Relaxed surfaces of NdYIn2O6 (P31m)

Miller indices refer to the conventional cell with roughly a = 6.4 Å, c = 12.3 Å. A slab's termination, or an adsorbate's site, needn't be the most stable one. Unless it was free, the lattice is the bulk crystal's, which may come from another functional.

A (11-20) slab (24 In, 12 Nd, 72 O and 12 Y atoms), relaxed in r2SCAN+rVV10 with the first 42 atoms held:
120
Lattice="11.0242 0 0 0 12.3396 0 0 0 27.5456" pbc="T T F"
O 3.675 0.307 12.199
O 7.349 0.307 12.199
Nd 3.675 2.922 12.199
Nd 7.349 2.922 12.199
Nd 0 3.466 12.199
O 0 5.966 12.199
O 3.675 6.623 12.199
O 7.349 6.623 12.199
Y 3.675 9.141 12.199
Y 7.349 9.141 12.199
Y 0 9.538 12.199
O 0 11.954 12.199
O 5.512 4.22 13.068
O 1.698 8.377 13.18
O 9.326 8.377 13.18
In 1.845 6.294 13.264
In 5.512 6.294 13.252
In 9.179 6.294 13.264
O 2.004 4.22 13.356
O 9.02 4.22 13.356
O 5.512 8.377 13.421
O 0 2.09 14.125
O 3.525 10.273 14.234
O 7.499 10.273 14.234
In 0 0 14.315
In 3.68 0 14.324
In 7.345 0 14.324
O 3.845 2.09 14.419
O 7.18 2.09 14.419
O 0 10.273 14.494
O 1.837 0.307 15.382
O 9.187 0.307 15.382
Nd 1.837 2.922 15.382
Nd 9.187 2.922 15.382
Nd 5.512 3.466 15.382
O 5.512 5.966 15.382
O 1.837 6.623 15.382
O 9.187 6.623 15.382
Y 1.837 9.141 15.382
Y 9.187 9.141 15.382
Y 5.512 9.538 15.382
O 5.512 11.954 15.382
O 0 1.892 7.726
O 3.803 2.012 7.938
O 7.221 2.012 7.938
O 3.544 10.332 8.03
O 7.48 10.332 8.03
In 3.673 0.002 8.108
In 7.351 0.002 8.108
In 0 12.229 8.096
O 0 10.23 8.177
Nd 1.81 2.81 8.991
Nd 9.214 2.81 8.991
Nd 5.512 3.383 8.964
O 1.828 0.287 9.129
O 9.197 0.287 9.129
O 5.512 5.78 9.125
O 1.848 6.79 9.121
O 9.176 6.79 9.121
Y 1.872 9.123 9.144
Y 9.153 9.123 9.144
O 5.512 12.022 9.14
Y 5.512 9.65 9.175
O 0 4.173 9.808
In 0 6.308 9.99
In 3.675 6.261 10.016
In 7.349 6.261 10.016
O 3.888 8.403 10.032
O 7.136 8.403 10.032
O 3.455 4.12 10.084
O 7.569 4.12 10.084
O 0 8.449 10.286
O 5.512 2.133 10.917
O 2.005 10.266 11.085
O 9.019 10.266 11.085
In 5.512 0.041 11.206
O 1.664 2.092 11.203
O 9.361 2.092 11.203
In 1.832 12.332 11.206
In 9.192 12.332 11.206
O 5.512 10.312 11.347
O 0 4.225 16.274
O 3.831 8.343 16.323
O 7.193 8.343 16.323
In 3.66 6.249 16.375
In 7.364 6.249 16.375
In 0 6.301 16.361
O 3.502 4.18 16.573
O 7.522 4.18 16.573
O 0 8.394 16.568
O 5.512 2.229 17.361
O 2.062 10.228 17.406
O 8.962 10.228 17.406
In 1.841 0.009 17.575
In 9.183 0.009 17.575
In 5.512 0.056 17.564
O 1.613 2.159 17.642
O 9.411 2.159 17.642
O 5.512 10.256 17.676
O 0 6.026 18.445
O 3.676 6.605 18.438
O 7.348 6.605 18.438
Y 3.71 9.037 18.434
Y 7.314 9.037 18.434
O 0 11.798 18.425
O 3.675 0.478 18.48
O 7.35 0.478 18.48
Y 0 9.526 18.459
Nd 3.647 2.949 18.599
Nd 7.377 2.949 18.599
Nd 0 3.566 18.552
O 5.512 4.233 19.52
In 5.512 6.235 19.465
In 1.844 6.353 19.474
In 9.18 6.353 19.474
O 1.731 8.369 19.502
O 9.294 8.369 19.502
O 1.984 4.352 19.694
O 9.04 4.352 19.694
O 5.512 8.259 19.672

A (10-10) slab (12 In, 6 Nd, 36 O and 6 Y atoms), relaxed in r2SCAN+rVV10:
60
Lattice="6.3648 0 0 0 12.3396 0 0 0 25.04" pbc="T T F"
O 4.52 4.338 7.753
O 6.204 0.418 7.934
O 2.183 2.032 7.941
Nd 6.295 2.835 7.945
O 1.825 10.35 7.933
O 0.168 6.784 7.97
In 1.891 0.025 8.089
In 4.487 6.335 8.068
O 4.237 8.352 8.109
Y 0.063 9.057 8.224
Nd 3.172 3.421 9.604
O 0.862 4.138 9.631
In 5.253 0.012 9.738
O 5.116 2.14 9.744
In 1.106 6.247 9.741
Y 3.19 9.544 9.722
O 3.2 5.919 9.778
O 5.467 10.254 9.817
O 3.168 11.969 9.804
O 1.268 8.372 9.91
O 2.224 2.107 11.399
O 4.172 8.337 11.461
In 2.101 0.021 11.626
O 6.334 0.345 11.572
Nd 6.36 2.948 11.618
In 4.252 6.248 11.619
O 0.016 6.522 11.576
O 4.312 4.176 11.721
Y 0 9.129 11.68
O 2.025 10.296 11.772
O 1.13 4.176 13.319
O 5.208 10.296 13.268
In 5.283 0.021 13.414
Nd 3.178 2.948 13.422
In 1.07 6.248 13.421
Y 3.182 9.129 13.36
O 3.152 0.345 13.468
O 3.198 6.522 13.464
O 5.406 2.107 13.641
O 0.99 8.337 13.579
O 4.45 8.372 15.13
O 2.284 10.254 15.223
O 6.351 11.969 15.236
In 2.07 0.012 15.302
O 1.933 2.14 15.296
O 0.018 5.919 15.262
In 4.289 6.247 15.299
Y 0.008 9.544 15.318
Nd 6.355 3.421 15.436
O 4.044 4.138 15.409
Y 3.245 9.057 16.816
O 1.055 8.352 16.931
In 5.073 0.025 16.951
In 1.304 6.335 16.972
O 3.021 0.418 17.106
O 5.365 2.032 17.099
Nd 3.113 2.835 17.095
O 3.351 6.784 17.07
O 5.008 10.35 17.107
O 1.338 4.338 17.287

A (2-1-11) slab (24 In, 12 Nd, 72 O and 12 Y atoms), relaxed in r2SCAN+rVV10 with the first 51 atoms held:
120
Lattice="11.0242 0 0 5.5121 12.7434 0 0 0 27.7104" pbc="T T F"
O 9.187 5.619 11.63
O 12.862 5.619 11.63
O 11.024 9.375 11.682
O 11.024 3.074 11.871
In 7.345 11.418 12.033
In 11.024 11.42 12.025
In 14.704 11.418 12.033
O 3.508 3.002 12.15
O 7.516 3.002 12.15
Y 9.187 8.057 12.259
Y 12.862 8.057 12.259
O 5.512 0.749 12.362
Y 5.512 8.441 12.358
O 1.667 0.675 12.647
O 9.357 0.675 12.647
In 3.667 5.034 12.579
In 7.357 5.034 12.579
In 11.024 5.037 12.567
O 3.814 7.072 13.018
O 7.21 7.072 13.018
O 5.512 10.78 12.961
O 9.187 11.451 13.134
O 12.862 11.451 13.134
O 11.024 7.012 13.251
Nd 3.675 1.24 13.787
Nd 7.349 1.24 13.787
Nd 11.024 1.767 13.923
O 11.024 4.187 14.547
O 9.037 8.645 14.512
O 13.012 8.645 14.512
O 3.675 4.824 14.712
O 7.349 4.824 14.712
O 5.512 8.58 14.764
O 5.512 2.279 14.952
In 5.512 10.625 15.107
In 9.192 10.623 15.115
In 12.857 10.623 15.115
O 2.004 2.207 15.232
O 9.02 2.207 15.232
Y 3.675 7.262 15.34
Y 7.349 7.262 15.34
Y 11.024 7.646 15.439
O 5.512 12.697 15.444
In 5.512 4.242 15.648
In 1.845 4.239 15.661
In 9.179 4.239 15.661
O 9.357 12.624 15.729
O 12.692 12.624 15.729
O 11.024 9.986 16.043
O 9.326 6.278 16.099
O 12.723 6.278 16.099
Nd 11.024 3.613 7.884
O 11.024 5.873 8.389
O 9.037 10.239 8.467
O 13.012 10.239 8.467
O 5.512 10.163 8.584
O 3.65 6.697 8.679
O 7.375 6.697 8.679
O 11.024 1.471 8.949
O 5.512 4.012 8.872
In 5.512 12.129 8.993
O 1.769 3.833 9.135
O 9.256 3.833 9.135
In 9.168 12.137 9.087
In 12.88 12.137 9.087
Y 7.37 8.858 9.284
Y 14.679 8.858 9.284
In 5.512 5.948 9.374
In 9.151 5.91 9.427
In 12.898 5.91 9.427
Y 11.024 9.26 9.405
O 3.815 1.322 9.515
O 7.209 1.322 9.515
O 9.381 7.937 10.023
O 12.667 7.937 10.023
O 11.024 11.525 9.951
O 7.277 12.243 10.112
O 14.771 12.243 10.112
O 5.512 7.924 10.249
Nd 1.884 2.076 10.614
Nd 9.14 2.076 10.614
Nd 5.512 2.595 10.567
O 5.512 5.03 11.522
O 7.521 9.442 11.484
O 14.528 9.442 11.484
O 7.343 10.667 16.25
O 14.705 10.667 16.25
O 5.512 6.211 16.383
Nd 1.781 0.459 16.874
Nd 9.243 0.459 16.874
Nd 5.512 0.937 16.957
O 5.512 3.339 17.595
O 3.462 7.785 17.627
O 7.562 7.785 17.627
O 1.909 4.043 17.758
O 9.115 4.043 17.758
O 11.024 1.632 17.938
O 11.024 7.73 17.879
In 7.306 9.791 18.219
In 11.024 9.795 18.205
In 14.742 9.791 18.219
Y 9.195 6.406 18.297
Y 12.853 6.406 18.297
Y 5.512 6.85 18.461
O 3.552 1.455 18.614
O 7.472 1.455 18.614
In 11.024 3.497 18.571
In 3.71 3.523 18.686
In 7.314 3.523 18.686
O 11.024 12.002 18.709
O 7.236 11.856 18.811
O 14.812 11.856 18.811
O 5.512 9.061 19
O 3.811 5.469 19.237
O 7.213 5.469 19.237
O 9.201 9.972 19.223
O 12.847 9.972 19.223
O 11.024 5.363 19.325
Nd 9.044 12.195 19.834
Nd 13.004 12.195 19.834

A (11-21) slab (24 In, 12 Nd, 72 O and 12 Y atoms), relaxed in r2SCAN+rVV10 with the first 51 atoms held:
120
Lattice="11.0242 0 0 -5.5121 12.7434 0 0 0 27.7474" pbc="T T F"
O 5.512 6.572 11.635
O 3.845 2.578 11.67
O 7.18 2.578 11.67
O -3.814 9.152 11.982
O 3.814 9.152 11.982
In 0 0.528 12.092
In 3.68 0.53 12.1
In 7.345 0.53 12.1
O 0 9.212 12.215
Nd 5.512 4.151 12.259
Nd 1.837 3.624 12.395
Nd 9.187 3.624 12.395
O -1.987 11.251 12.529
O 1.987 11.251 12.529
In 0 7.152 12.572
In 3.667 7.155 12.584
In 7.357 7.155 12.584
O 5.512 11.316 12.781
O 0 5.097 12.912
O 1.837 1.092 13.048
O 9.187 1.092 13.048
O 5.512 0.421 13.221
O 3.508 5.17 13.191
O 7.516 5.17 13.191
Y 0 10.825 13.824
Y -3.675 10.441 13.923
Y 3.675 10.441 13.923
O 5.512 3.3 14.467
O 3.675 8.003 14.552
O 7.349 8.003 14.552
O 0 7.366 14.716
O 1.667 3.373 14.752
O 9.357 3.373 14.752
O -1.698 9.946 15.063
O 1.698 9.946 15.063
In 1.833 1.325 15.182
In 5.512 1.323 15.174
In 9.192 1.325 15.182
Nd 0 4.946 15.34
O 5.512 10.007 15.297
Nd 3.675 4.419 15.476
Nd 7.349 4.419 15.476
O -3.525 12.046 15.611
O 3.525 12.046 15.611
In 5.512 7.947 15.653
In -1.845 7.95 15.666
In 1.845 7.95 15.666
O 0 12.111 15.862
O 5.512 5.892 15.993
O 3.675 1.887 16.129
O 7.349 1.887 16.129
Y -3.554 8.672 8.141
Y 3.554 8.672 8.141
O 5.512 1.589 8.271
O 1.694 1.732 8.375
O 9.33 1.732 8.375
O 3.688 6.501 8.5
O 7.336 6.501 8.5
O 0 5.622 8.679
O -1.761 8.383 9.03
O 1.761 8.383 9.03
Nd 0 3.273 9.117
O 5.512 8.514 9.115
In -3.718 12.588 9.075
In 3.718 12.588 9.075
In 0 12.53 9.158
Nd 3.681 2.745 9.333
Nd 7.344 2.745 9.333
O -3.536 10.558 9.286
O 3.536 10.558 9.286
In -1.788 6.297 9.504
In 1.788 6.297 9.504
In 5.512 6.272 9.487
O 5.512 4.196 9.762
O 0 10.72 9.911
O 3.609 0.35 9.997
O 7.415 0.35 9.997
O 2.053 4.256 10.02
O 8.971 4.256 10.02
O 5.512 12.362 10.169
Y -1.767 9.658 10.901
Y 1.767 9.658 10.901
Y 5.512 10.057 10.86
O 0 2.487 11.27
O -1.832 7.177 11.476
O 1.832 7.177 11.476
O 0 1.303 16.219
O -2.01 5.97 16.288
O 2.01 5.97 16.288
Y -1.896 11.241 17.03
Y 1.896 11.241 17.03
Y 5.512 11.672 17.068
O 0 4.271 17.538
O -1.764 8.75 17.586
O 1.764 8.75 17.586
O 5.512 8.073 17.732
O 3.881 4.284 17.797
O 7.143 4.284 17.797
O -3.797 10.561 18.052
O 3.797 10.561 18.052
In 3.634 2.222 18.324
In 7.39 2.222 18.324
In 0 2.24 18.353
Nd 5.512 5.772 18.421
O 3.758 0.133 18.488
O 7.266 0.133 18.488
Nd -1.852 5.275 18.588
Nd 1.852 5.275 18.588
In -3.65 8.673 18.612
In 3.65 8.673 18.612
O 0 0.269 18.732
In 0 8.607 18.703
O 0 10.659 18.666
O 1.852 2.96 19.092
O 9.172 2.96 19.092
O 0 6.69 19.273
O 5.512 2.125 19.353
O 3.523 6.827 19.367
O 7.501 6.827 19.367
Y 0 12.67 19.598
